Relaxed structures from a DFT study of Ni on Ge's site at the 90° Shockley partial in Ge (Fd-3m)

They can include metastable forms and reference structures, such as a clean host or a free molecule. Learned potentials proposed many of the starting structures, and made any amorphous part.

The defect in the dipole's cell (Ge575Ni), relaxed in r2SCAN:
576
Lattice="19.6782 -19.7375 0.0104 21.9969 19.7375 -0.0297 0 0 16.0607" pbc="T T T"
Ge 20.501 -16.856 0.031
Ge 22.784 -16.021 0.022
Ge 15.73 -13.564 0.024
Ge 22.691 -13.564 0.011
Ge 18.051 -12.738 0.02
Ge 24.971 -12.701 0.002
Ge 11.012 -10.296 0.022
Ge 18.018 -10.269 0.011
Ge 20.341 -9.451 0.003
Ge 20.371 -6.987 -0.002
Ge 15.733 -6.155 -0.001
Ge 8.611 -6.146 0.014
Ge 8.526 -3.669 0.003
Ge 15.837 -3.684 -0.004
Ge 36.259 -3.731 0.039
Ge 3.819 -2.881 0.032
Ge 18.539 -0.42 -0.003
Ge 35.513 2.846 0.03
Ge 7.675 2.917 -0.003
Ge 21.168 2.873 -0.013
Ge 14.364 3.023 0.008
Ge 23.518 3.697 -0.016
Ge 37.826 3.706 0.012
Ge 16.666 3.774 -0.008
Ge 30.674 6.057 0.026
Ge 16.722 6.213 -0.004
Ge 23.619 6.159 -0.011
Ge 33.008 6.935 0.005
Ge 19.029 7.014 -0.01
Ge 25.963 6.964 -0.008
Ge 25.986 9.435 -0.004
Ge 19.043 9.464 0.001
Ge 28.321 10.248 0.012
Ge 14.446 10.276 0.011
Ge 21.348 10.285 -0.007
Ge 14.406 12.719 0.041
Ge 21.305 12.744 0.001
Ge 28.29 12.73 0.002
Ge 16.687 13.557 0.017
Ge 23.613 13.562 -0.002
Ge 23.511 16.023 0.004
Ge 18.851 16.851 0.024
Ge 31.751 -2.734 0.075
Ge 3.486 -0.416 0.096
Ge 38.186 -0.429 0.066
Ge 1.118 0.414 0.057
Ge 7.95 0.448 0.078
Ge 35.813 0.377 0.083
Ge 30.679 3.54 0.054
Ge 13.931 0.645 0.266
Ni 31.134 -0.501 0.478
Ge 11.61 0.651 1.301
Ge 29.134 -0.638 1.792
Ge 11.046 3.004 1.837
Ge 12.197 -6.082 1.946
Ge 12.233 -3.576 1.876
Ge 24.393 0.396 1.897
Ge 8.717 7.068 1.93
Ge 17.043 -16.845 2.047
Ge 19.339 -16.014 2.039
Ge 19.232 -13.557 2.026
Ge 26.124 -13.527 1.996
Ge 14.536 -12.76 2.035
Ge 21.534 -12.736 2.017
Ge 14.517 -10.272 2.018
Ge 21.496 -10.28 2.008
Ge 28.374 -10.245 1.969
Ge 23.798 -9.452 2.003
Ge 30.689 -9.489 1.987
Ge 9.842 -9.44 2.032
Ge 16.852 -9.447 2.022
Ge 30.667 -7.067 1.983
Ge 16.882 -6.97 2.019
Ge 23.822 -7.005 1.995
Ge 9.843 -6.928 2.017
Ge 19.227 -6.161 2.009
Ge 26.129 -6.202 1.981
Ge 32.921 -6.178 2.037
Ge 26.207 -3.761 1.973
Ge 5.027 -3.692 2.044
Ge 19.335 -3.693 2.008
Ge 28.513 -3.004 1.978
Ge 21.687 -2.871 1.988
Ge 7.35 -2.829 2.049
Ge 14.679 -2.813 1.981
Ge 22.004 -0.419 1.968
Ge 17.501 0.429 2.025
Ge 39.352 0.428 2.026
Ge 4.264 2.886 2.023
Ge 17.727 2.888 2.003
Ge 24.687 2.852 1.972
Ge 27.087 3.624 1.962
Ge 34.265 3.619 2.033
Ge 20.051 3.709 1.996
Ge 6.51 3.768 1.982
Ge 13.276 3.901 1.988
Ge 27.144 6.11 1.983
Ge 34.201 6.113 2.016
Ge 20.15 6.168 1.997
Ge 13.3 6.308 2
Ge 29.507 6.901 2.036
Ge 15.606 7.05 2.002
Ge 22.472 6.993 1.994
Ge 29.515 9.412 2.017
Ge 15.601 9.483 2.013
Ge 22.499 9.456 2.001
Ge 17.897 10.295 2.006
Ge 24.823 10.274 2.001
Ge 17.849 12.741 2.014
Ge 24.791 12.743 2.007
Ge 20.14 13.564 2.01
Ge 27.113 13.575 2.008
Ge 20.031 16.015 2.014
Ge 22.315 16.849 2.009
Ge 22.002 19.311 2.022
Ge 32.848 -3.707 2.064
Ge 35.119 -2.902 2.058
Ge 34.624 -0.475 2.099
Ge 15.185 -0.381 2.077
Ge 4.662 0.433 2.102
Ge 31.912 2.716 2.078
Ge 7.079 -0.357 2.203
Ge 32.095 0.206 2.419
Ge 11.742 -0.354 3.607
Ge 27.903 0.319 3.755
Ge 11.128 -2.763 3.91
Ge 25.509 -0.438 3.886
Ge 9.889 3.854 3.859
Ge 9.874 6.279 3.914
Ge 20.511 -16.85 4.048
Ge 22.791 -16.011 4.041
Ge 15.749 -13.556 4.04
Ge 22.69 -13.56 4.026
Ge 18.065 -12.733 4.035
Ge 24.978 -12.73 4.015
Ge 11.011 -10.296 4.038
Ge 18.031 -10.268 4.025
Ge 24.938 -10.287 4.007
Ge 27.23 -9.469 3.988
Ge 13.34 -9.422 4.017
Ge 20.351 -9.45 4.017
Ge 20.384 -6.987 4.01
Ge 27.233 -7.043 3.993
Ge 13.353 -6.917 3.989
Ge 29.543 -6.312 4
Ge 22.705 -6.16 4.001
Ge 8.68 -6.058 4.035
Ge 15.716 -6.124 4.025
Ge 29.563 -3.912 3.989
Ge 22.815 -3.7 3.991
Ge 36.29 -3.735 4.047
Ge 15.792 -3.642 4.028
Ge 8.665 -3.534 4.029
Ge 3.791 -2.89 4.042
Ge 18.188 -2.856 4.016
Ge 25.143 -2.883 3.971
Ge 38.25 -0.421 4.022
Ge 1.135 0.424 4.038
Ge 20.898 0.418 4.006
Ge 35.893 0.414 4.001
Ge 28.244 2.772 3.974
Ge 14.299 2.912 3.972
Ge 21.181 2.874 3.996
Ge 35.536 2.872 4.036
Ge 7.622 3.016 4.016
Ge 16.611 3.72 4.004
Ge 23.535 3.692 3.978
Ge 37.846 3.718 4.026
Ge 16.699 6.177 4.006
Ge 23.631 6.161 3.992
Ge 33.013 6.934 4.027
Ge 19.01 6.992 4.002
Ge 25.979 6.967 3.986
Ge 12.161 7.076 4.003
Ge 19.032 9.445 4.006
Ge 26.005 9.45 4
Ge 12.149 9.497 4.006
Ge 14.446 10.296 4.009
Ge 21.337 10.273 4.009
Ge 28.344 10.285 4.012
Ge 14.413 12.738 4.024
Ge 21.297 12.731 4.014
Ge 28.336 12.785 4.01
Ge 16.698 13.556 4.022
Ge 23.602 13.553 4.012
Ge 23.492 16.011 4.014
Ge 18.877 16.855 4.02
Ge 3.465 -0.424 4.051
Ge 18.518 -0.402 4.069
Ge 14.039 0.449 4.056
Ge 30.692 3.494 4.094
Ge 30.681 6.028 4.054
Ge 31.789 -3.004 4.17
Ge 8.043 0.626 4.306
Ge 31.359 -0.638 4.719
Ge 10.357 0.638 5.343
Ge 29 -0.628 5.696
Ge 24.413 0.405 5.924
Ge 10.925 2.981 5.867
Ge 8.732 7.043 5.95
Ge 19.233 -13.559 6.047
Ge 26.122 -13.514 6.037
Ge 14.561 -12.732 6.045
Ge 21.535 -12.736 6.038
Ge 14.531 -10.255 6.023
Ge 21.497 -10.278 6.028
Ge 28.384 -10.262 5.99
Ge 23.801 -9.452 6.014
Ge 30.684 -9.464 6.026
Ge 9.838 -9.443 6.044
Ge 16.864 -9.439 6.029
Ge 16.894 -6.97 6.02
Ge 23.823 -7.002 6.01
Ge 30.68 -7.044 6.029
Ge 9.841 -6.937 6.04
Ge 19.236 -6.16 6.015
Ge 26.13 -6.194 5.998
Ge 12.19 -6.088 6.013
Ge 26.202 -3.754 5.988
Ge 5.007 -3.715 6.039
Ge 19.349 -3.697 6.008
Ge 12.218 -3.584 5.986
Ge 28.512 -3.004 5.97
Ge 21.699 -2.868 5.996
Ge 7.31 -2.825 6.026
Ge 22.047 -0.42 5.983
Ge 39.386 0.424 6.027
Ge 4.267 2.897 6.039
Ge 17.713 2.884 6.014
Ge 24.674 2.862 5.983
Ge 27.056 3.649 5.965
Ge 13.236 3.745 5.988
Ge 20.048 3.702 6
Ge 6.519 3.789 6.045
Ge 27.131 6.127 5.993
Ge 13.269 6.192 5.994
Ge 20.147 6.165 6.007
Ge 34.239 6.151 6.035
Ge 29.487 6.93 6.027
Ge 15.57 7.012 6.007
Ge 22.474 6.982 6.002
Ge 22.497 9.446 6.012
Ge 29.506 9.429 6.019
Ge 15.582 9.46 6.016
Ge 17.888 10.263 6.012
Ge 24.822 10.26 6.01
Ge 17.853 12.708 6.016
Ge 24.784 12.729 6.015
Ge 20.138 13.559 6.022
Ge 27.103 13.555 6.017
Ge 20.04 16.015 6.028
Ge 22.326 16.85 6.026
Ge 22.055 19.32 6.03
Ge 17.036 -16.851 6.07
Ge 19.334 -16.02 6.06
Ge 32.975 -6.256 6.075
Ge 32.952 -3.836 6.128
Ge 35.17 -2.904 6.059
Ge 14.633 -2.81 6.061
Ge 6.795 -0.386 6.138
Ge 34.956 -0.43 6.059
Ge 4.488 0.428 6.087
Ge 17.332 0.437 6.078
Ge 32.02 2.778 6.142
Ge 34.329 3.677 6.061
Ge 14.904 -0.342 6.193
Ge 32.673 0.377 6.479
Ge 10.224 -0.39 7.625
Ge 27.966 0.339 7.788
Ge 10.846 -2.804 7.919
Ge 25.541 -0.433 7.914
Ge 9.89 3.838 7.909
Ge 22.696 -13.559 8.045
Ge 24.975 -12.694 8.036
Ge 18.024 -10.265 8.043
Ge 24.947 -10.252 8.026
Ge 13.345 -9.45 8.032
Ge 20.345 -9.446 8.035
Ge 27.248 -9.435 7.996
Ge 13.377 -6.961 8.003
Ge 20.375 -6.982 8.028
Ge 27.268 -6.994 8.006
Ge 15.732 -6.154 8.029
Ge 22.7 -6.159 8.018
Ge 29.574 -6.193 8.026
Ge 8.607 -6.147 8.046
Ge 36.316 -3.791 8.037
Ge 8.521 -3.669 8.035
Ge 15.836 -3.683 8.024
Ge 22.81 -3.697 8.009
Ge 29.611 -3.747 8.025
Ge 18.21 -2.871 8.015
Ge 25.145 -2.875 7.992
Ge 18.548 -0.419 8.012
Ge 20.894 0.419 7.974
Ge 28.225 2.804 7.96
Ge 7.673 2.914 8.028
Ge 21.171 2.874 8.007
Ge 14.365 3.023 8.036
Ge 23.523 3.692 7.994
Ge 16.666 3.781 8.018
Ge 30.658 6.083 8.036
Ge 16.719 6.222 8.02
Ge 23.62 6.156 8.009
Ge 9.866 6.259 7.958
Ge 33.003 6.938 8.034
Ge 12.165 7.034 7.998
Ge 19.029 7.015 8.017
Ge 25.966 6.956 8.007
Ge 25.986 9.429 8.019
Ge 12.159 9.453 8.002
Ge 19.041 9.464 8.026
Ge 28.321 10.241 8.034
Ge 14.456 10.257 8.039
Ge 21.348 10.282 8.022
Ge 21.304 12.74 8.031
Ge 28.288 12.726 8.029
Ge 16.714 13.513 8.025
Ge 23.612 13.559 8.028
Ge 23.508 16.02 8.036
Ge 18.888 16.837 8.041
Ge 20.508 -16.855 8.071
Ge 22.788 -16.018 8.057
Ge 15.74 -13.559 8.06
Ge 18.057 -12.732 8.055
Ge 11.009 -10.294 8.055
Ge 3.817 -2.883 8.065
Ge 3.49 -0.419 8.14
Ge 38.348 -0.432 8.054
Ge 1.127 0.415 8.112
Ge 7.942 0.446 8.112
Ge 36.05 0.385 8.05
Ge 35.534 2.826 8.074
Ge 30.633 3.583 8.054
Ge 37.834 3.712 8.057
Ge 14.43 12.686 8.072
Ge 31.919 -2.983 8.168
Ge 13.934 0.644 8.295
Ge 32.502 -0.654 8.726
Ge 11.612 0.649 9.33
Ge 12.233 -3.576 9.906
Ge 34.771 -0.637 9.851
Ge 28.799 -0.454 9.93
Ge 24.344 0.406 9.922
Ge 11.049 3.001 9.867
Ge 26.124 -13.532 10.027
Ge 21.534 -12.733 10.049
Ge 14.501 -10.297 10.048
Ge 21.499 -10.275 10.039
Ge 28.374 -10.255 9.999
Ge 30.687 -9.501 10.015
Ge 23.802 -9.441 10.034
Ge 30.677 -7.084 10.016
Ge 16.874 -6.981 10.048
Ge 23.829 -6.989 10.025
Ge 9.842 -6.929 10.048
Ge 19.218 -6.166 10.037
Ge 26.138 -6.172 10.011
Ge 12.196 -6.083 9.976
Ge 19.326 -3.697 10.033
Ge 26.23 -3.719 10.005
Ge 21.675 -2.872 10.012
Ge 28.541 -2.917 10.036
Ge 14.681 -2.812 10.01
Ge 21.975 -0.417 9.99
Ge 17.513 0.431 10.047
Ge 17.731 2.892 10.029
Ge 24.666 2.857 9.999
Ge 27.058 3.639 9.991
Ge 20.058 3.709 10.023
Ge 6.509 3.764 10.014
Ge 13.279 3.897 10.018
Ge 34.16 6.05 10.038
Ge 27.133 6.119 10.012
Ge 20.151 6.17 10.027
Ge 13.304 6.301 10.028
Ge 15.609 7.047 10.037
Ge 22.476 6.989 10.022
Ge 8.716 7.061 9.959
Ge 29.509 9.414 10.046
Ge 22.498 9.453 10.032
Ge 17.901 10.287 10.039
Ge 24.824 10.267 10.03
Ge 24.788 12.738 10.039
Ge 20.142 13.559 10.045
Ge 27.111 13.568 10.039
Ge 22.316 16.845 10.047
Ge 17.041 -16.857 10.087
Ge 19.336 -16.018 10.077
Ge 19.232 -13.56 10.06
Ge 14.503 -12.795 10.063
Ge 16.839 -9.462 10.052
Ge 9.837 -9.441 10.063
Ge 32.963 -6.291 10.114
Ge 5.023 -3.697 10.078
Ge 35.211 -3.027 10.067
Ge 7.346 -2.831 10.082
Ge 15.194 -0.381 10.103
Ge 4.655 0.429 10.146
Ge 39.339 0.414 10.099
Ge 31.707 2.767 10.135
Ge 4.264 2.882 10.058
Ge 34.17 3.528 10.058
Ge 29.496 6.906 10.065
Ge 15.606 9.478 10.052
Ge 17.855 12.73 10.05
Ge 20.034 16.009 10.053
Ge 21.995 19.307 10.081
Ge 32.948 -3.876 10.167
Ge 7.073 -0.36 10.24
Ge 31.082 0.364 10.387
Ge 11.75 -0.355 11.636
Ge 11.13 -2.763 11.941
Ge 27.646 0.377 11.9
Ge 9.891 3.849 11.889
Ge 9.874 6.273 11.943
Ge 24.974 -12.734 12.043
Ge 24.933 -10.291 12.035
Ge 20.337 -9.463 12.046
Ge 27.225 -9.475 12.012
Ge 13.331 -9.433 12.045
Ge 20.369 -7 12.038
Ge 27.224 -7.049 12.015
Ge 13.349 -6.925 12.019
Ge 29.532 -6.318 12.014
Ge 22.688 -6.169 12.029
Ge 29.559 -3.915 12.015
Ge 22.789 -3.711 12.016
Ge 18.186 -2.857 12.045
Ge 25.106 -2.889 12
Ge 25.341 -0.432 11.969
Ge 38.105 -0.441 12.046
Ge 35.664 0.328 12
Ge 20.894 0.418 12.045
Ge 28.162 2.802 12.036
Ge 35.467 2.808 12.049
Ge 14.303 2.912 12.003
Ge 21.18 2.874 12.031
Ge 7.625 3.012 12.046
Ge 16.616 3.719 12.036
Ge 23.534 3.692 12.02
Ge 37.793 3.674 12.047
Ge 16.703 6.175 12.04
Ge 23.631 6.161 12.028
Ge 19.012 6.994 12.037
Ge 25.979 6.965 12.027
Ge 12.163 7.065 12.031
Ge 19.03 9.449 12.047
Ge 26.004 9.448 12.035
Ge 12.153 9.482 12.031
Ge 21.338 10.272 12.044
Ge 28.343 10.281 12.048
Ge 28.336 12.782 12.043
Ge 23.599 13.55 12.047
Ge 20.508 -16.856 12.083
Ge 22.788 -16.015 12.073
Ge 15.717 -13.593 12.066
Ge 22.687 -13.565 12.057
Ge 18.039 -12.756 12.063
Ge 11.004 -10.31 12.066
Ge 18.015 -10.288 12.054
Ge 8.68 -6.059 12.067
Ge 15.711 -6.129 12.054
Ge 36.306 -3.769 12.11
Ge 15.79 -3.645 12.057
Ge 8.666 -3.536 12.06
Ge 3.787 -2.893 12.079
Ge 3.45 -0.429 12.098
Ge 18.516 -0.403 12.102
Ge 1.111 0.416 12.097
Ge 14.048 0.449 12.084
Ge 30.646 6.057 12.111
Ge 32.992 6.913 12.053
Ge 14.455 10.264 12.07
Ge 14.426 12.693 12.11
Ge 21.293 12.732 12.054
Ge 16.703 13.53 12.069
Ge 23.486 16.009 12.054
Ge 18.873 16.851 12.062
Ge 31.783 -3.01 12.16
Ge 30.602 3.544 12.183
Ge 8.05 0.623 12.337
Ge 31.226 -0.65 12.643
Ge 10.364 0.638 13.372
Ge 28.912 -0.671 13.675
Ge 10.928 2.981 13.898
Ge 28.379 -10.265 14.015
Ge 23.788 -9.467 14.041
Ge 30.683 -9.479 14.043
Ge 30.669 -7.06 14.041
Ge 16.884 -6.982 14.049
Ge 23.803 -7.02 14.036
Ge 19.226 -6.169 14.045
Ge 26.105 -6.217 14.018
Ge 12.191 -6.09 14.042
Ge 26.156 -3.782 14.005
Ge 19.339 -3.705 14.04
Ge 12.221 -3.585 14.015
Ge 28.451 -3.044 13.983
Ge 21.688 -2.876 14.031
Ge 22.009 -0.424 14.048
Ge 24.354 0.411 14.022
Ge 17.715 2.881 14.048
Ge 24.661 2.866 14.04
Ge 13.238 3.745 14.02
Ge 20.049 3.701 14.037
Ge 27.125 6.134 14.049
Ge 13.27 6.191 14.026
Ge 20.148 6.164 14.042
Ge 8.731 7.04 13.977
Ge 15.575 7 14.049
Ge 22.475 6.982 14.038
Ge 22.498 9.446 14.046
Ge 24.822 10.26 14.045
Ge 24.785 12.728 14.048
Ge 27.105 13.554 14.049
Ge 17.007 -16.866 14.089
Ge 19.313 -16.035 14.084
Ge 19.217 -13.574 14.073
Ge 26.121 -13.516 14.065
Ge 14.53 -12.768 14.071
Ge 21.522 -12.749 14.065
Ge 14.514 -10.28 14.051
Ge 21.485 -10.292 14.056
Ge 16.849 -9.457 14.057
Ge 9.838 -9.447 14.074
Ge 9.842 -6.94 14.07
Ge 32.942 -6.221 14.118
Ge 5.01 -3.716 14.07
Ge 35.119 -2.922 14.092
Ge 7.312 -2.826 14.057
Ge 14.635 -2.811 14.092
Ge 34.724 -0.477 14.136
Ge 4.497 0.428 14.115
Ge 17.335 0.435 14.114
Ge 39.25 0.399 14.071
Ge 4.27 2.896 14.068
Ge 34.262 3.604 14.079
Ge 27.043 3.658 14.05
Ge 6.521 3.787 14.074
Ge 34.199 6.101 14.059
Ge 29.48 6.938 14.091
Ge 15.588 9.445 14.069
Ge 29.503 9.433 14.065
Ge 17.886 10.271 14.059
Ge 17.843 12.72 14.076
Ge 20.13 13.565 14.062
Ge 20.026 16.025 14.076
Ge 22.314 16.852 14.066
Ge 21.972 19.315 14.071
Ge 32.863 -3.775 14.195
Ge 6.802 -0.386 14.168
Ge 14.906 -0.343 14.225
Ge 31.939 2.664 14.171
Ge 32.369 0.156 14.627
Ge 10.229 -0.389 15.652
Ge 28.058 0.284 15.832
Ge 10.85 -2.803 15.948
Ge 9.892 3.841 15.938
Ge 27.24 -9.449 16.022
Ge 13.379 -6.961 16.032
Ge 27.245 -7.013 16.026
Ge 22.696 -6.168 16.048
Ge 29.557 -6.244 16.034
Ge 29.568 -3.813 16.014
Ge 22.804 -3.704 16.041
Ge 25.138 -2.892 16.023
Ge 25.58 -0.454 15.958
Ge 20.88 0.419 16.033
Ge 28.265 2.768 16.011
Ge 9.865 6.264 15.988
Ge 12.165 7.038 16.028
Ge 12.153 9.462 16.033
Ge 24.938 -10.261 16.053
Ge 13.347 -9.451 16.06
Ge 18.211 -2.873 16.05
